Relaxed structures from a DFT study of Co at the Σ19 (331)[1-10] symmetric tilt grain boundary in fcc Cu

They can include metastable forms and reference structures, such as a clean host or a free molecule. Learned potentials proposed many of the starting structures, and made any amorphous part.

A periodic cell (CoCu223, net moment 1.9 μB), relaxed in r2SCAN with the first 40 atoms held:
224
Lattice="10.1135 0 0 5.0567 11.0209 0 0 0 23.4153" pbc="T T T"
Cu 6.321 10.588 0.041
Cu 8.849 10.588 0.041
Cu 11.377 10.588 0.041
Cu 13.906 10.588 0.041
Cu 3.793 7.366 0.924
Cu 6.321 7.366 0.924
Cu 8.849 7.366 0.924
Cu 11.377 7.366 0.924
Cu 2.528 1.456 1.102
Cu 5.057 1.456 1.102
Cu 7.585 1.456 1.102
Cu 10.113 1.456 1.102
Cu 3.793 3.481 1.735
Cu 6.321 3.481 1.735
Cu 8.849 3.481 1.735
Cu 11.377 3.481 1.735
Cu 5.057 9.271 1.764
Cu 7.585 9.271 1.764
Cu 10.113 9.271 1.764
Cu 12.641 9.271 1.764
Cu 2.528 3.761 21.651
Cu 5.057 3.761 21.651
Cu 7.585 3.761 21.651
Cu 10.113 3.761 21.651
Cu 6.321 8.992 21.681
Cu 8.849 8.992 21.681
Cu 11.377 8.992 21.681
Cu 13.906 8.992 21.681
Cu 5.057 6.966 22.313
Cu 7.585 6.966 22.313
Cu 10.113 6.966 22.313
Cu 12.641 6.966 22.313
Cu 1.264 1.856 22.492
Cu 3.793 1.856 22.492
Cu 6.321 1.856 22.492
Cu 8.849 1.856 22.492
Cu 3.793 5.078 23.374
Cu 6.321 5.078 23.374
Cu 8.849 5.078 23.374
Cu 11.377 5.078 23.374
Cu 5.056 5.629 2.312
Cu 7.584 5.629 2.312
Cu 10.113 5.628 2.309
Cu 12.641 5.629 2.311
Cu 1.262 0.129 2.717
Cu 3.791 0.129 2.717
Cu 6.319 0.129 2.717
Cu 8.848 0.129 2.717
Cu 3.79 7.697 3.339
Cu 6.319 7.697 3.34
Cu 8.846 7.698 3.339
Cu 11.376 7.698 3.339
Cu 2.527 2.154 3.484
Cu 5.055 2.154 3.484
Cu 7.583 2.154 3.484
Cu 10.112 2.154 3.484
Cu 3.792 4.243 4.115
Cu 6.32 4.243 4.116
Cu 8.848 4.242 4.115
Cu 11.377 4.242 4.116
Cu 5.054 9.691 4.284
Cu 7.582 9.692 4.283
Cu 10.111 9.691 4.283
Cu 12.64 9.691 4.283
Cu 5.055 6.256 4.92
Cu 7.584 6.256 4.92
Cu 10.112 6.254 4.913
Cu 12.64 6.255 4.919
Cu 1.263 0.688 5.146
Cu 3.792 0.686 5.147
Cu 6.318 0.686 5.148
Cu 8.848 0.687 5.146
Cu 2.527 2.748 5.853
Cu 5.055 2.75 5.853
Cu 7.582 2.748 5.853
Cu 10.111 2.748 5.854
Cu 3.79 8.26 5.854
Cu 6.319 8.26 5.855
Cu 8.846 8.258 5.85
Cu 11.376 8.259 5.851
Cu 3.79 4.81 6.561
Cu 6.318 4.81 6.562
Cu 8.845 4.808 6.559
Cu 11.376 4.809 6.56
Cu 5.055 10.264 6.787
Cu 7.584 10.261 6.789
Cu 10.111 10.258 6.792
Cu 12.639 10.261 6.789
Cu 5.054 6.828 7.424
Cu 7.581 6.827 7.425
Cu 10.111 6.822 7.411
Cu 12.641 6.826 7.422
Cu 1.262 1.257 7.59
Cu 3.791 1.254 7.589
Cu 6.318 1.254 7.59
Cu 8.846 1.256 7.591
Cu 2.526 3.345 8.223
Cu 5.055 3.342 8.223
Cu 7.583 3.345 8.223
Cu 10.111 3.348 8.224
Cu 6.32 8.823 8.368
Cu 8.85 8.806 8.37
Cu 11.377 8.808 8.371
Cu 13.908 8.823 8.367
Cu 3.794 5.367 8.99
Cu 6.317 5.368 8.992
Cu 8.846 5.38 8.99
Cu 11.378 5.379 8.991
Cu 5.053 10.894 9.392
Cu 7.581 10.892 9.391
Cu 10.11 10.885 9.393
Cu 12.638 10.89 9.393
Cu 5.053 7.25 9.944
Cu 12.655 7.251 9.945
Cu 1.258 2.018 9.973
Cu 3.787 2.013 9.969
Cu 6.316 2.013 9.97
Cu 8.845 2.017 9.973
Cu 7.565 7.251 9.954
Co 10.113 7.254 9.974
Cu 2.525 4.04 10.604
Cu 5.052 4.035 10.605
Cu 7.581 4.039 10.603
Cu 10.109 4.046 10.603
Cu 6.307 9.163 10.783
Cu 8.832 9.161 10.781
Cu 11.379 9.158 10.785
Cu 13.902 9.161 10.783
Cu 3.788 5.927 11.668
Cu 6.306 5.924 11.671
Cu 8.833 5.927 11.667
Cu 11.376 5.932 11.668
Cu 1.266 0.423 11.751
Cu 3.793 0.424 11.752
Cu 6.324 0.423 11.753
Cu 8.851 0.422 11.751
Cu 3.793 3.644 12.633
Cu 6.324 3.642 12.633
Cu 8.85 3.641 12.63
Cu 11.379 3.643 12.631
Cu 5.055 9.551 12.813
Cu 7.581 9.552 12.811
Cu 10.11 9.551 12.806
Cu 12.643 9.553 12.813
Cu 3.792 7.526 13.446
Cu 6.32 7.525 13.445
Cu 8.849 7.528 13.44
Cu 11.376 7.529 13.442
Cu 2.529 1.74 13.475
Cu 5.058 1.74 13.473
Cu 7.586 1.739 13.476
Cu 10.115 1.739 13.473
Cu 2.527 5.379 14.022
Cu 5.056 5.378 14.026
Cu 7.584 5.378 14.021
Cu 10.113 5.378 14.02
Cu 6.321 10.88 14.426
Cu 8.85 10.879 14.424
Cu 11.376 10.879 14.424
Cu 13.907 10.88 14.427
Cu 3.793 3.309 15.049
Cu 6.321 3.309 15.049
Cu 8.85 3.311 15.048
Cu 11.377 3.311 15.048
Cu 5.058 8.855 15.194
Cu 7.587 8.855 15.192
Cu 10.114 8.855 15.191
Cu 12.642 8.855 15.193
Cu 3.793 6.766 15.826
Cu 6.322 6.766 15.825
Cu 8.85 6.766 15.822
Cu 11.378 6.766 15.822
Cu 2.528 1.317 15.993
Cu 5.056 1.316 15.993
Cu 7.584 1.316 15.993
Cu 10.113 1.317 15.993
Cu 2.529 4.752 16.627
Cu 5.057 4.753 16.628
Cu 7.585 4.752 16.626
Cu 10.114 4.754 16.626
Cu 6.321 10.321 16.856
Cu 8.849 10.322 16.855
Cu 11.377 10.322 16.856
Cu 13.905 10.321 16.856
Cu 1.264 2.749 17.562
Cu 3.793 2.749 17.562
Cu 6.32 2.749 17.562
Cu 8.849 2.749 17.562
Cu 5.056 8.26 17.562
Cu 7.585 8.26 17.562
Cu 10.113 8.26 17.561
Cu 12.641 8.26 17.563
Cu 3.792 6.198 18.269
Cu 6.321 6.198 18.269
Cu 8.849 6.198 18.267
Cu 11.377 6.198 18.267
Cu 2.527 0.746 18.497
Cu 5.056 0.745 18.498
Cu 7.584 0.746 18.498
Cu 10.112 0.746 18.497
Cu 2.528 4.182 19.131
Cu 5.056 4.182 19.131
Cu 7.584 4.181 19.131
Cu 10.113 4.182 19.13
Cu 6.32 9.754 19.3
Cu 8.848 9.753 19.3
Cu 11.377 9.753 19.3
Cu 13.905 9.754 19.3
Cu 5.055 7.664 19.931
Cu 7.583 7.664 19.932
Cu 10.112 7.664 19.931
Cu 12.64 7.664 19.932
Cu 1.263 2.189 20.076
Cu 3.792 2.189 20.077
Cu 6.32 2.188 20.076
Cu 8.849 2.189 20.077
Cu 3.792 5.639 20.698
Cu 6.32 5.64 20.698
Cu 8.849 5.64 20.697
Cu 11.377 5.64 20.697
Cu 2.528 0.119 21.102
Cu 5.056 0.119 21.103
Cu 7.585 0.119 21.102
Cu 10.113 0.119 21.103

A periodic cell (CoCu223, net moment 1.9 μB), relaxed in r2SCAN with the first 40 atoms held:
224
Lattice="10.1135 0 0 5.0567 11.0209 0 0 0 23.4153" pbc="T T T"
Cu 6.321 10.588 0.041
Cu 8.849 10.588 0.041
Cu 11.377 10.588 0.041
Cu 13.906 10.588 0.041
Cu 3.793 7.366 0.924
Cu 6.321 7.366 0.924
Cu 8.849 7.366 0.924
Cu 11.377 7.366 0.924
Cu 2.528 1.456 1.102
Cu 5.057 1.456 1.102
Cu 7.585 1.456 1.102
Cu 10.113 1.456 1.102
Cu 3.793 3.481 1.735
Cu 6.321 3.481 1.735
Cu 8.849 3.481 1.735
Cu 11.377 3.481 1.735
Cu 5.057 9.271 1.764
Cu 7.585 9.271 1.764
Cu 10.113 9.271 1.764
Cu 12.641 9.271 1.764
Cu 2.528 3.761 21.651
Cu 5.057 3.761 21.651
Cu 7.585 3.761 21.651
Cu 10.113 3.761 21.651
Cu 6.321 8.992 21.681
Cu 8.849 8.992 21.681
Cu 11.377 8.992 21.681
Cu 13.906 8.992 21.681
Cu 5.057 6.966 22.313
Cu 7.585 6.966 22.313
Cu 10.113 6.966 22.313
Cu 12.641 6.966 22.313
Cu 1.264 1.856 22.492
Cu 3.793 1.856 22.492
Cu 6.321 1.856 22.492
Cu 8.849 1.856 22.492
Cu 3.793 5.078 23.374
Cu 6.321 5.078 23.374
Cu 8.849 5.078 23.374
Cu 11.377 5.078 23.374
Cu 5.056 5.629 2.311
Cu 7.584 5.629 2.311
Cu 10.112 5.629 2.311
Cu 12.641 5.629 2.311
Cu 1.262 0.129 2.718
Cu 3.791 0.128 2.716
Cu 6.319 0.128 2.717
Cu 8.848 0.128 2.717
Cu 3.79 7.697 3.34
Cu 6.318 7.697 3.339
Cu 8.846 7.696 3.339
Cu 11.375 7.696 3.339
Cu 2.527 2.154 3.483
Cu 5.055 2.154 3.483
Cu 7.584 2.154 3.484
Cu 10.112 2.153 3.484
Cu 3.791 4.244 4.115
Cu 6.319 4.243 4.115
Cu 8.848 4.242 4.116
Cu 11.376 4.243 4.116
Cu 5.054 9.691 4.285
Cu 7.582 9.691 4.285
Cu 10.111 9.69 4.283
Cu 12.639 9.691 4.285
Cu 5.055 6.256 4.92
Cu 7.582 6.254 4.92
Cu 10.111 6.254 4.918
Cu 12.641 6.254 4.92
Cu 1.263 0.687 5.147
Cu 3.79 0.687 5.143
Cu 6.32 0.687 5.143
Cu 8.847 0.687 5.147
Cu 2.526 2.749 5.853
Cu 7.583 2.749 5.853
Cu 10.111 2.748 5.854
Cu 5.054 2.75 5.851
Cu 3.79 8.259 5.855
Cu 6.319 8.259 5.854
Cu 8.846 8.256 5.852
Cu 11.376 8.256 5.852
Cu 3.79 4.808 6.562
Cu 6.317 4.808 6.562
Cu 8.846 4.809 6.561
Cu 11.375 4.809 6.561
Cu 5.054 10.263 6.788
Cu 7.583 10.263 6.791
Cu 10.11 10.261 6.784
Cu 12.637 10.263 6.791
Cu 5.054 6.825 7.424
Cu 7.582 6.824 7.423
Cu 10.111 6.823 7.422
Cu 12.64 6.824 7.423
Cu 1.259 1.255 7.591
Cu 3.789 1.257 7.585
Cu 6.318 1.258 7.585
Cu 8.847 1.255 7.591
Cu 2.524 3.343 8.224
Cu 5.053 3.339 8.226
Cu 7.582 3.344 8.224
Cu 10.11 3.343 8.225
Cu 6.317 8.82 8.368
Cu 8.846 8.815 8.366
Cu 11.376 8.815 8.366
Cu 13.905 8.82 8.368
Cu 3.79 5.367 8.992
Cu 6.317 5.366 8.992
Cu 8.846 5.369 8.992
Cu 11.375 5.369 8.992
Cu 5.052 10.888 9.396
Cu 7.578 10.889 9.396
Co 10.109 10.873 9.361
Cu 12.64 10.888 9.397
Cu 5.052 7.248 9.941
Cu 7.579 7.247 9.943
Cu 12.638 7.248 9.943
Cu 10.109 7.252 9.943
Cu 1.256 2.016 9.974
Cu 3.785 2.008 9.973
Cu 6.316 2.008 9.972
Cu 8.845 2.015 9.974
Cu 2.524 4.039 10.607
Cu 5.052 4.035 10.607
Cu 7.58 4.038 10.607
Cu 10.109 4.042 10.607
Cu 13.901 9.15 10.787
Cu 6.312 9.15 10.786
Cu 8.841 9.157 10.782
Cu 11.373 9.156 10.783
Cu 1.269 0.419 11.75
Cu 3.786 5.93 11.663
Cu 6.313 5.93 11.664
Cu 8.841 5.932 11.665
Cu 11.37 5.932 11.665
Cu 3.797 0.423 11.759
Cu 6.322 0.422 11.759
Cu 8.85 0.419 11.75
Cu 3.793 3.649 12.636
Cu 6.323 3.649 12.636
Cu 8.85 3.648 12.635
Cu 11.378 3.648 12.635
Cu 5.055 9.554 12.812
Cu 7.583 9.551 12.81
Cu 10.112 9.55 12.809
Cu 12.641 9.551 12.811
Cu 3.792 7.528 13.441
Cu 6.32 7.528 13.441
Cu 8.849 7.527 13.443
Cu 11.377 7.527 13.444
Cu 2.529 1.744 13.476
Cu 5.058 1.746 13.478
Cu 7.587 1.744 13.476
Cu 10.115 1.741 13.469
Cu 2.527 5.382 14.025
Cu 5.056 5.383 14.023
Cu 7.585 5.382 14.024
Cu 10.113 5.382 14.024
Cu 6.322 10.883 14.424
Cu 8.85 10.882 14.424
Cu 11.378 10.882 14.424
Cu 13.906 10.883 14.424
Cu 8.851 3.312 15.049
Cu 11.377 3.312 15.049
Cu 3.793 3.313 15.051
Cu 6.322 3.313 15.051
Cu 5.058 8.857 15.192
Cu 7.587 8.857 15.192
Cu 10.115 8.857 15.192
Cu 12.643 8.857 15.192
Cu 3.793 6.768 15.824
Cu 6.322 6.768 15.824
Cu 8.85 6.768 15.825
Cu 11.378 6.768 15.825
Cu 2.529 1.318 15.993
Cu 5.056 1.318 15.994
Cu 7.585 1.318 15.993
Cu 10.113 1.318 15.991
Cu 2.528 4.755 16.628
Cu 5.057 4.755 16.628
Cu 7.586 4.754 16.628
Cu 10.114 4.755 16.628
Cu 6.321 10.323 16.855
Cu 8.849 10.323 16.855
Cu 11.378 10.323 16.856
Cu 13.906 10.323 16.855
Cu 1.264 2.75 17.562
Cu 3.792 2.751 17.563
Cu 6.321 2.751 17.563
Cu 8.849 2.75 17.562
Cu 5.057 8.261 17.562
Cu 7.585 8.261 17.562
Cu 10.113 8.262 17.562
Cu 12.642 8.262 17.562
Cu 3.792 6.2 18.269
Cu 6.321 6.2 18.268
Cu 8.849 6.2 18.269
Cu 11.377 6.2 18.269
Cu 2.528 0.747 18.497
Cu 5.056 0.747 18.498
Cu 7.584 0.747 18.497
Cu 10.113 0.747 18.497
Cu 2.528 4.183 19.132
Cu 5.057 4.183 19.132
Cu 7.585 4.183 19.132
Cu 10.113 4.182 19.131
Cu 6.32 9.754 19.3
Cu 8.848 9.755 19.301
Cu 11.377 9.754 19.3
Cu 13.905 9.754 19.3
Cu 5.055 7.665 19.932
Cu 7.583 7.665 19.931
Cu 10.112 7.665 19.931
Cu 12.64 7.665 19.932
Cu 1.264 2.189 20.076
Cu 3.792 2.189 20.076
Cu 6.32 2.189 20.076
Cu 8.849 2.189 20.076
Cu 3.792 5.64 20.698
Cu 6.32 5.64 20.698
Cu 8.848 5.64 20.698
Cu 11.377 5.64 20.698
Cu 2.528 0.12 21.102
Cu 5.056 0.12 21.103
Cu 7.585 0.119 21.102
Cu 10.113 0.12 21.103

A periodic cell (CoCu223, net moment 1.9 μB), relaxed in r2SCAN with the first 40 atoms held:
224
Lattice="10.1135 0 0 5.0567 11.0209 0 0 0 23.4153" pbc="T T T"
Cu 6.321 10.588 0.041
Cu 8.849 10.588 0.041
Cu 11.377 10.588 0.041
Cu 13.906 10.588 0.041
Cu 3.793 7.366 0.924
Cu 6.321 7.366 0.924
Cu 8.849 7.366 0.924
Cu 11.377 7.366 0.924
Cu 2.528 1.456 1.102
Cu 5.057 1.456 1.102
Cu 7.585 1.456 1.102
Cu 10.113 1.456 1.102
Cu 3.793 3.481 1.735
Cu 6.321 3.481 1.735
Cu 8.849 3.481 1.735
Cu 11.377 3.481 1.735
Cu 5.057 9.271 1.764
Cu 7.585 9.271 1.764
Cu 10.113 9.271 1.764
Cu 12.641 9.271 1.764
Cu 2.528 3.761 21.651
Cu 5.057 3.761 21.651
Cu 7.585 3.761 21.651
Cu 10.113 3.761 21.651
Cu 6.321 8.992 21.681
Cu 8.849 8.992 21.681
Cu 11.377 8.992 21.681
Cu 13.906 8.992 21.681
Cu 5.057 6.966 22.313
Cu 7.585 6.966 22.313
Cu 10.113 6.966 22.313
Cu 12.641 6.966 22.313
Cu 1.264 1.856 22.492
Cu 3.793 1.856 22.492
Cu 6.321 1.856 22.492
Cu 8.849 1.856 22.492
Cu 3.793 5.078 23.374
Cu 6.321 5.078 23.374
Cu 8.849 5.078 23.374
Cu 11.377 5.078 23.374
Cu 5.056 5.629 2.312
Cu 7.584 5.629 2.312
Cu 10.112 5.629 2.311
Cu 12.641 5.629 2.312
Cu 1.262 0.13 2.718
Cu 3.791 0.129 2.717
Cu 6.319 0.129 2.718
Cu 8.848 0.129 2.717
Cu 3.79 7.699 3.339
Cu 6.318 7.699 3.339
Cu 8.847 7.698 3.339
Cu 11.375 7.698 3.339
Cu 2.526 2.154 3.486
Cu 5.055 2.154 3.484
Cu 7.583 2.154 3.484
Cu 10.112 2.154 3.486
Cu 3.791 4.243 4.116
Cu 6.319 4.243 4.115
Cu 8.848 4.243 4.116
Cu 11.376 4.242 4.117
Cu 5.054 9.692 4.284
Cu 7.583 9.692 4.283
Cu 10.111 9.692 4.283
Cu 12.639 9.692 4.283
Cu 5.055 6.256 4.918
Cu 7.583 6.256 4.918
Cu 10.112 6.256 4.918
Cu 12.64 6.256 4.918
Cu 3.791 0.688 5.148
Cu 6.319 0.688 5.147
Cu 8.847 0.687 5.147
Cu 1.262 0.688 5.152
Cu 2.526 2.748 5.857
Cu 5.054 2.749 5.853
Cu 7.583 2.749 5.853
Cu 10.111 2.748 5.857
Cu 3.789 8.261 5.853
Cu 6.318 8.261 5.852
Cu 8.847 8.26 5.853
Cu 11.375 8.261 5.853
Cu 3.789 4.811 6.559
Cu 6.317 4.811 6.558
Cu 8.847 4.81 6.56
Cu 11.374 4.811 6.559
Cu 5.053 10.263 6.788
Cu 7.582 10.263 6.787
Cu 10.11 10.264 6.789
Cu 12.639 10.264 6.789
Cu 5.055 6.83 7.421
Cu 7.582 6.83 7.421
Cu 10.111 6.828 7.421
Cu 12.639 6.828 7.422
Cu 1.261 1.252 7.61
Cu 3.787 1.255 7.593
Cu 6.317 1.255 7.591
Cu 8.848 1.255 7.593
Cu 2.522 3.343 8.228
Cu 5.053 3.345 8.221
Cu 7.58 3.345 8.221
Cu 10.112 3.341 8.229
Cu 6.319 8.823 8.368
Cu 8.848 8.821 8.368
Cu 11.375 8.82 8.368
Cu 13.903 8.821 8.368
Cu 3.791 5.373 8.985
Cu 6.317 5.37 8.986
Cu 8.843 5.372 8.985
Cu 11.373 5.369 8.988
Cu 5.05 10.889 9.402
Cu 7.583 10.887 9.399
Cu 10.111 10.887 9.395
Cu 12.635 10.887 9.396
Cu 5.052 7.249 9.941
Cu 7.579 7.249 9.941
Cu 10.108 7.247 9.941
Cu 12.636 7.247 9.942
Co 1.256 2.007 10.02
Cu 3.793 2.017 9.971
Cu 6.313 2.017 9.972
Cu 8.833 2.019 9.97
Cu 5.053 4.045 10.604
Cu 7.575 4.046 10.604
Cu 2.529 4.05 10.601
Cu 10.099 4.051 10.603
Cu 8.842 9.149 10.785
Cu 11.369 9.15 10.784
Cu 13.896 9.149 10.785
Cu 6.313 9.152 10.783
Cu 3.79 0.418 11.748
Cu 6.323 0.417 11.748
Cu 8.856 0.419 11.747
Cu 3.786 5.933 11.666
Cu 6.312 5.933 11.666
Cu 8.837 5.934 11.667
Cu 11.368 5.931 11.666
Cu 1.267 0.398 11.777
Cu 3.793 3.641 12.628
Cu 6.321 3.644 12.632
Cu 8.847 3.641 12.629
Cu 11.378 3.632 12.615
Cu 5.051 9.537 12.814
Cu 7.586 9.536 12.814
Cu 10.111 9.55 12.81
Cu 12.64 9.55 12.81
Cu 3.788 7.521 13.448
Cu 6.32 7.519 13.45
Cu 8.852 7.521 13.449
Cu 11.377 7.525 13.443
Cu 2.53 1.738 13.471
Cu 5.058 1.736 13.471
Cu 7.585 1.736 13.47
Cu 10.113 1.738 13.471
Cu 2.525 5.373 14.018
Cu 5.054 5.375 14.023
Cu 7.585 5.375 14.024
Cu 10.114 5.373 14.017
Cu 6.321 10.874 14.424
Cu 8.848 10.878 14.424
Cu 11.378 10.878 14.424
Cu 13.907 10.878 14.423
Cu 3.793 3.308 15.046
Cu 6.321 3.308 15.047
Cu 8.849 3.308 15.046
Cu 11.378 3.311 15.041
Cu 5.057 8.852 15.196
Cu 7.587 8.852 15.197
Cu 10.115 8.854 15.193
Cu 12.642 8.854 15.193
Cu 3.792 6.762 15.825
Cu 6.321 6.763 15.827
Cu 8.85 6.763 15.826
Cu 11.378 6.763 15.823
Cu 2.527 1.316 15.989
Cu 5.056 1.315 15.991
Cu 7.585 1.315 15.991
Cu 10.114 1.316 15.989
Cu 2.528 4.75 16.626
Cu 5.057 4.75 16.627
Cu 7.585 4.749 16.627
Cu 10.114 4.75 16.625
Cu 6.321 10.321 16.856
Cu 8.849 10.32 16.855
Cu 11.377 10.321 16.855
Cu 13.906 10.32 16.855
Cu 1.264 2.748 17.56
Cu 3.792 2.747 17.561
Cu 6.321 2.747 17.561
Cu 8.849 2.747 17.561
Cu 5.056 8.258 17.564
Cu 7.585 8.258 17.564
Cu 10.113 8.259 17.562
Cu 12.641 8.259 17.562
Cu 3.792 6.196 18.268
Cu 6.32 6.196 18.269
Cu 8.849 6.196 18.268
Cu 11.377 6.196 18.267
Cu 2.527 0.745 18.496
Cu 5.056 0.745 18.497
Cu 7.584 0.745 18.497
Cu 10.112 0.745 18.496
Cu 2.528 4.18 19.131
Cu 5.056 4.18 19.131
Cu 7.585 4.18 19.131
Cu 10.113 4.18 19.131
Cu 6.32 9.753 19.3
Cu 8.848 9.753 19.3
Cu 11.377 9.753 19.3
Cu 13.905 9.753 19.3
Cu 5.055 7.664 19.932
Cu 7.583 7.664 19.932
Cu 10.112 7.664 19.931
Cu 12.64 7.664 19.931
Cu 1.264 2.188 20.076
Cu 3.792 2.188 20.076
Cu 6.32 2.187 20.076
Cu 8.849 2.187 20.076
Cu 3.792 5.639 20.698
Cu 6.32 5.639 20.698
Cu 8.849 5.639 20.698
Cu 11.377 5.639 20.697
Cu 2.528 0.119 21.102
Cu 5.056 0.119 21.103
Cu 7.585 0.119 21.103
Cu 10.113 0.119 21.102

A periodic cell (CoCu223, net moment 1.9 μB), relaxed in r2SCAN with the first 40 atoms held:
224
Lattice="10.1135 0 0 5.0567 11.0209 0 0 0 23.4153" pbc="T T T"
Cu 6.321 10.588 0.041
Cu 8.849 10.588 0.041
Cu 11.377 10.588 0.041
Cu 13.906 10.588 0.041
Cu 3.793 7.366 0.924
Cu 6.321 7.366 0.924
Cu 8.849 7.366 0.924
Cu 11.377 7.366 0.924
Cu 2.528 1.456 1.102
Cu 5.057 1.456 1.102
Cu 7.585 1.456 1.102
Cu 10.113 1.456 1.102
Cu 3.793 3.481 1.735
Cu 6.321 3.481 1.735
Cu 8.849 3.481 1.735
Cu 11.377 3.481 1.735
Cu 5.057 9.271 1.764
Cu 7.585 9.271 1.764
Cu 10.113 9.271 1.764
Cu 12.641 9.271 1.764
Cu 2.528 3.761 21.651
Cu 5.057 3.761 21.651
Cu 7.585 3.761 21.651
Cu 10.113 3.761 21.651
Cu 6.321 8.992 21.681
Cu 8.849 8.992 21.681
Cu 11.377 8.992 21.681
Cu 13.906 8.992 21.681
Cu 5.057 6.966 22.313
Cu 7.585 6.966 22.313
Cu 10.113 6.966 22.313
Cu 12.641 6.966 22.313
Cu 1.264 1.856 22.492
Cu 3.793 1.856 22.492
Cu 6.321 1.856 22.492
Cu 8.849 1.856 22.492
Cu 3.793 5.078 23.374
Cu 6.321 5.078 23.374
Cu 8.849 5.078 23.374
Cu 11.377 5.078 23.374
Cu 5.058 5.628 2.311
Cu 7.586 5.628 2.312
Cu 10.114 5.628 2.311
Cu 12.643 5.628 2.312
Cu 1.264 0.128 2.716
Cu 3.792 0.129 2.716
Cu 6.321 0.129 2.716
Cu 8.849 0.128 2.717
Cu 3.794 7.696 3.339
Cu 6.322 7.696 3.339
Cu 8.85 7.696 3.339
Cu 11.379 7.696 3.339
Cu 2.53 2.154 3.483
Cu 5.058 2.153 3.484
Cu 7.586 2.153 3.484
Cu 10.114 2.153 3.483
Cu 3.796 4.242 4.116
Cu 6.324 4.242 4.117
Cu 8.852 4.241 4.116
Cu 11.381 4.241 4.115
Cu 5.06 9.689 4.282
Cu 7.588 9.69 4.282
Cu 10.116 9.69 4.282
Cu 12.645 9.69 4.282
Cu 5.061 6.253 4.919
Cu 7.589 6.253 4.92
Cu 10.118 6.253 4.918
Cu 12.646 6.253 4.919
Cu 1.27 0.687 5.144
Cu 3.797 0.686 5.145
Cu 6.325 0.686 5.145
Cu 8.854 0.686 5.145
Cu 2.534 2.747 5.853
Cu 5.062 2.746 5.855
Cu 7.59 2.746 5.854
Cu 10.119 2.745 5.853
Cu 3.799 8.257 5.851
Cu 6.327 8.256 5.853
Cu 8.854 8.257 5.851
Cu 11.383 8.257 5.851
Cu 3.799 4.807 6.562
Cu 6.327 4.807 6.562
Cu 8.855 4.805 6.562
Cu 11.384 4.806 6.56
Cu 5.065 10.262 6.782
Cu 7.592 10.26 6.785
Cu 10.119 10.26 6.785
Cu 12.648 10.261 6.784
Cu 5.065 6.824 7.423
Cu 7.595 6.823 7.424
Cu 10.121 6.822 7.416
Cu 12.651 6.824 7.42
Cu 1.272 1.249 7.589
Cu 3.8 1.249 7.591
Cu 6.327 1.249 7.592
Cu 8.856 1.25 7.59
Cu 2.539 3.338 8.223
Cu 5.066 3.339 8.224
Cu 7.593 3.338 8.225
Cu 10.124 3.337 8.223
Cu 6.332 8.821 8.366
Cu 8.86 8.819 8.366
Cu 11.387 8.821 8.364
Cu 13.92 8.826 8.361
Cu 3.802 5.364 8.992
Cu 6.331 5.363 8.993
Cu 8.86 5.358 8.991
Cu 11.39 5.364 8.99
Cu 5.063 10.884 9.395
Cu 7.593 10.881 9.398
Cu 10.119 10.882 9.399
Cu 12.644 10.879 9.398
Cu 7.598 7.245 9.936
Cu 10.126 7.239 9.923
Cu 5.073 7.251 9.933
Cu 12.662 7.26 9.92
Cu 1.277 2.005 9.968
Cu 3.803 2.01 9.971
Cu 6.333 2.009 9.973
Cu 8.859 2.006 9.97
Cu 2.53 4.035 10.607
Cu 5.067 4.03 10.606
Cu 7.597 4.034 10.61
Cu 10.124 4.029 10.608
Cu 6.322 9.147 10.785
Cu 8.852 9.137 10.788
Cu 11.373 9.134 10.79
Cu 13.907 9.152 10.784
Cu 3.828 5.931 11.646
Cu 3.778 0.413 11.748
Cu 6.307 0.411 11.749
Cu 6.349 5.933 11.659
Cu 8.887 5.936 11.663
Co 11.436 5.977 11.684
Cu 1.249 0.416 11.75
Cu 8.835 0.416 11.752
Cu 3.785 3.662 12.636
Cu 6.317 3.659 12.638
Cu 8.845 3.664 12.642
Cu 11.365 3.674 12.644
Cu 12.63 9.547 12.811
Cu 5.045 9.55 12.81
Cu 7.574 9.55 12.81
Cu 10.1 9.551 12.813
Cu 3.766 7.524 13.434
Cu 6.3 7.527 13.441
Cu 8.828 7.526 13.447
Cu 5.046 1.748 13.461
Cu 7.576 1.748 13.464
Cu 10.104 1.749 13.465
Cu 2.515 1.752 13.46
Cu 11.344 7.54 13.481
Cu 2.513 5.392 14.026
Cu 5.045 5.387 14.026
Cu 7.572 5.387 14.03
Cu 10.096 5.384 14.056
Cu 6.31 10.888 14.418
Cu 8.836 10.891 14.418
Cu 11.367 10.887 14.419
Cu 13.895 10.886 14.419
Cu 3.783 3.315 15.047
Cu 6.311 3.313 15.048
Cu 8.839 3.311 15.052
Cu 11.368 3.313 15.051
Cu 5.044 8.86 15.188
Cu 7.572 8.862 15.191
Cu 10.096 8.87 15.203
Cu 12.632 8.864 15.198
Cu 3.783 6.773 15.824
Cu 6.311 6.774 15.825
Cu 8.838 6.777 15.833
Cu 11.367 6.776 15.844
Cu 2.519 1.322 15.988
Cu 5.047 1.321 15.988
Cu 7.575 1.319 15.989
Cu 10.104 1.32 15.989
Cu 2.521 4.757 16.628
Cu 5.049 4.758 16.625
Cu 7.578 4.758 16.626
Cu 10.104 4.755 16.635
Cu 6.311 10.327 16.852
Cu 8.838 10.33 16.855
Cu 11.369 10.329 16.857
Cu 13.898 10.327 16.854
Cu 3.786 2.751 17.561
Cu 6.314 2.752 17.559
Cu 8.841 2.75 17.562
Cu 11.37 2.751 17.562
Cu 5.049 8.265 17.56
Cu 7.577 8.267 17.563
Cu 10.105 8.268 17.569
Cu 12.635 8.267 17.566
Cu 3.786 6.202 18.269
Cu 6.315 6.202 18.267
Cu 8.843 6.202 18.271
Cu 11.372 6.201 18.275
Cu 2.521 0.749 18.496
Cu 5.05 0.75 18.497
Cu 7.579 0.749 18.497
Cu 10.107 0.748 18.497
Cu 2.524 4.183 19.131
Cu 5.052 4.184 19.13
Cu 7.58 4.184 19.13
Cu 10.108 4.182 19.134
Cu 6.315 9.757 19.299
Cu 8.844 9.758 19.301
Cu 11.372 9.758 19.302
Cu 13.901 9.757 19.3
Cu 5.053 7.666 19.931
Cu 7.581 7.667 19.931
Cu 10.109 7.667 19.934
Cu 12.638 7.667 19.933
Cu 1.26 2.189 20.077
Cu 3.789 2.19 20.077
Cu 6.317 2.19 20.076
Cu 8.845 2.189 20.077
Cu 3.79 5.64 20.698
Cu 6.319 5.641 20.698
Cu 8.847 5.64 20.698
Cu 11.376 5.64 20.7
Cu 2.526 0.12 21.103
Cu 5.055 0.12 21.103
Cu 7.583 0.12 21.103
Cu 10.112 0.12 21.103
